Relaxed surfaces of Mn2O3 (R-3)

Miller indices refer to the conventional cell with roughly a = 5.0 Å, c = 14.2 Å. A slab's termination, or an adsorbate's site, needn't be the most stable one. Unless it was free, the lattice is the bulk crystal's, which may come from another functional.

A (0001) slab (16 Mn and 24 O atoms), relaxed in r2SCAN+U:
40
Lattice="5.006 0 0 -2.503 4.3353 0 0 0 32.3663" pbc="T T F"
Mn 0 2.89 7.58
O 3.473 0.196 8.001
O 0.936 1.23 8.001
O 3.1 2.91 8.001
Mn 2.503 1.445 8.999
Mn 0 0 9.102
O 1.624 0.171 10.13
O 4.046 1.32 10.13
O 1.84 2.843 10.13
Mn 0 2.89 11.059
Mn 2.503 1.445 11.852
O 0.639 1.505 12.745
O -1.519 3.03 12.745
O 0.881 4.136 12.745
Mn 0 0 13.718
Mn 0 2.89 13.92
O -0.632 1.386 14.892
O 1.619 3.094 14.892
O -0.986 4.19 14.892
Mn 2.503 1.445 15.764
Mn 0 0 16.602
O 3.135 0.059 17.474
O 0.986 1.591 17.474
O 3.387 2.686 17.474
Mn 0 2.89 18.446
Mn 2.503 1.445 18.648
O -0.881 1.644 19.621
O 1.519 2.751 19.621
O -0.639 4.276 19.621
Mn 0 0 20.514
Mn 0 2.89 21.307
O 3.463 0.125 22.236
O 0.879 1.274 22.236
O 3.166 2.937 22.236
Mn 2.503 1.445 23.264
Mn 0 0 23.367
O 1.567 0.215 24.365
O 4.036 1.25 24.365
O 1.906 2.871 24.365
Mn 0 2.89 24.785

A (01-12) slab (24 Mn and 36 O atoms), relaxed in r2SCAN+U:
60
Lattice="5.006 0 0 0 11.087 0 0 0 24.1591" pbc="T T F"
O 4.2 2.717 7.469
O 3.352 5.491 7.482
O 4.2 8.26 7.469
O 3.352 11.035 7.482
Mn 4.987 0.88 7.725
Mn 2.559 3.641 7.741
Mn 4.987 6.423 7.725
Mn 2.559 9.184 7.741
O 1.603 1.965 8.193
O 0.932 4.75 8.196
O 1.603 7.508 8.193
O 0.932 10.294 8.196
Mn 2.548 0.512 9.159
Mn 5 3.288 9.157
Mn 2.548 6.056 9.159
Mn 5 8.832 9.157
O 4.345 1.495 9.663
O 3.158 4.267 9.678
O 4.345 7.039 9.663
O 3.158 9.811 9.678
O 1.724 0.65 10.932
O 0.8 3.425 10.931
O 1.724 6.193 10.932
O 0.8 8.969 10.931
Mn 0.008 1.32 11.402
Mn 2.498 4.123 11.417
Mn 0.008 6.864 11.402
Mn 2.498 9.666 11.417
O 3.617 2.531 12.052
O 3.892 5.273 12.107
O 3.617 8.074 12.052
O 3.892 10.817 12.107
Mn 0.005 3.681 12.742
Mn 0.005 9.224 12.742
Mn 2.495 0.94 12.757
Mn 2.495 6.484 12.757
O 0.779 1.61 13.227
O 1.703 4.379 13.228
O 0.779 7.154 13.227
O 1.703 9.922 13.228
O 3.163 0.765 14.496
O 4.351 3.536 14.481
O 3.163 6.309 14.496
O 4.351 9.08 14.481
Mn 4.961 1.748 15
Mn 2.509 4.515 15.002
Mn 4.961 7.292 15
Mn 2.509 10.059 15.002
O 0.9 0.296 15.966
O 1.571 3.054 15.963
O 0.9 5.839 15.966
O 1.571 8.597 15.963
Mn 2.522 1.381 16.434
Mn 4.95 4.163 16.418
Mn 2.522 6.924 16.434
Mn 4.95 9.707 16.418
O 4.157 2.312 16.677
O 3.309 5.087 16.69
O 4.157 7.856 16.677
O 3.309 10.631 16.69

A (2-1-13) slab (40 Mn and 60 O atoms, net moment 4 μB), relaxed in r2SCAN+U:
100
Lattice="8.6706 0 0 -2.8902 10.7037 0 0 0 25.7327" pbc="T T F"
O -0.046 4.335 7.8
O 5.75 4.284 7.856
O 2.849 4.383 7.887
Mn 1.384 3.142 8.156
Mn 4.305 3.084 8.16
O 4.547 7.591 8.198
O -1.382 10.043 8.231
Mn 7.195 3.142 8.297
O 4.15 10.046 8.327
O 2.835 1.929 8.389
Mn 0.054 6.235 8.43
Mn 2.968 8.551 8.371
O 5.753 1.848 8.515
Mn 5.86 8.989 8.512
O 1.638 9.979 8.466
O -0.035 1.942 8.644
Mn 5.537 5.998 8.772
O 1.937 6.938 8.768
O -1.604 7.395 8.794
Mn -0.045 10.648 9.268
Mn 5.807 0.24 9.502
Mn 2.87 5.359 9.504
O 3.969 3.881 10.187
O 1.339 3.444 10.409
O 7.401 3.415 10.402
O 4.189 0.819 10.547
Mn -0.049 2.011 10.517
O 2.95 9.176 10.485
O -0.028 6.323 10.586
O 7.246 0.741 10.731
O 1.566 0.879 10.658
Mn 2.858 2.347 10.66
Mn -1.452 7.476 10.709
O 5.993 8.996 10.684
O -0.109 8.896 10.769
O 5.873 6.165 10.871
Mn 1.469 7.74 10.926
O 2.726 6.332 11.07
Mn 5.677 3.858 11.399
Mn 0.026 4.62 11.707
Mn 4.355 9.408 11.705
Mn -1.408 9.883 11.939
O -0.018 2.304 12.494
O -1.54 7.594 12.585
Mn 4.336 0.716 12.73
O 5.586 2.202 12.761
O 3.044 2.276 12.788
Mn 5.746 6.31 12.804
O 6.983 4.841 12.872
O 4.358 4.995 12.864
Mn 2.924 6.233 12.929
O 4.313 7.548 12.869
O 1.688 7.703 12.86
O 5.627 10.267 12.945
Mn 7.225 1.124 13.002
O 3.084 10.342 12.972
O 1.54 4.95 13.148
O 0.018 10.24 13.239
Mn 1.408 2.66 13.794
Mn 4.315 3.136 14.027
Mn -0.026 7.924 14.025
Mn 2.994 8.686 14.333
O 5.945 6.211 14.662
Mn 7.202 4.804 14.807
O 2.798 6.379 14.862
O 4.315 1.099 15.001
O 2.678 3.548 15.048
O 0.109 3.648 14.963
Mn 1.452 5.068 15.024
O 1.324 0.961 15.075
O 0.028 6.221 15.147
Mn 5.813 10.197 15.072
O 7.372 1.021 15.186
O 5.721 3.367 15.248
Mn 0.049 10.532 15.215
O -1.339 9.1 15.324
O 1.27 9.128 15.331
O 4.702 8.663 15.545
Mn 5.754 1.6 16.23
Mn 5.8 7.185 16.229
Mn 0.045 1.896 16.465
O 1.604 5.148 16.939
O 6.733 5.605 16.965
Mn 3.134 6.545 16.961
O 0.035 10.601 17.088
Mn 2.811 3.555 17.221
O 2.917 10.695 17.217
O 7.033 2.565 17.267
Mn -0.054 6.309 17.303
O -2.835 10.614 17.343
O 4.521 2.498 17.405
Mn 5.703 3.993 17.362
Mn 1.475 9.401 17.436
O 1.382 2.5 17.502
O 4.124 4.952 17.535
Mn -1.384 9.402 17.577
Mn 4.366 9.46 17.573
O 5.822 8.161 17.846
O 0.046 8.209 17.932
O 2.921 8.26 17.876
